Relaxed structures: Fm-3m HoTe(100) on Fm-3m KCl(100)

1 cell of HoTe(100) on 1 of KCl(100), with [01-1] along [011]; the film is strained by +2.5% and +2.5% in the plane and −0.4% along its normal. The learned potential PET-MAD placed the film on the substrate, for up to three pairs of terminations. DFT then relaxed up to 6 Å on each side of the interface, with the rest of the substrate held and the rest of the film rigid, and the same atoms of each slab alone.

The interface (6 Cl, 4 Ho, 6 K and 4 Te atoms), relaxed in r2SCAN+rVV10:
20
Lattice="4.4126 0 0 0 4.4126 0 0 0 43.2" pbc="T T F"
Cl 4.41 0.002 7.452
K 2.205 2.208 7.478
K 0.007 0.005 10.57
Cl 2.209 2.209 10.571
Cl 0 0 13.695
K 2.206 2.206 13.695
K 0 0 16.815
Cl 2.206 2.206 16.815
Cl 0.012 0.009 19.906
K 2.219 2.216 19.999
K 0.038 0.023 22.975
Cl 2.249 2.232 23.268
Te 0.061 0.038 26.178
Ho 2.266 2.243 26.454
Ho 0.092 0.076 29.168
Te 2.296 2.281 29.425
Te 0.089 0.073 32.19
Ho 2.293 2.277 32.541
Ho 0.077 0.067 35.105
Te 2.284 2.272 35.652

The strained slab of Fm-3m HoTe(100) alone (4 Ho and 4 Te atoms), relaxed in r2SCAN+rVV10:
8
Lattice="4.4126 0 0 0 4.4126 0 0 0 23.04" pbc="T T F"
Te 0.105 0.167 6.655
Ho 2.31 2.373 7.308
Ho 0.102 0.168 9.73
Te 2.308 2.376 10.244
Te 0.086 0.187 12.953
Ho 2.29 2.391 13.304
Ho 0.074 0.181 15.867
Te 2.281 2.386 16.415
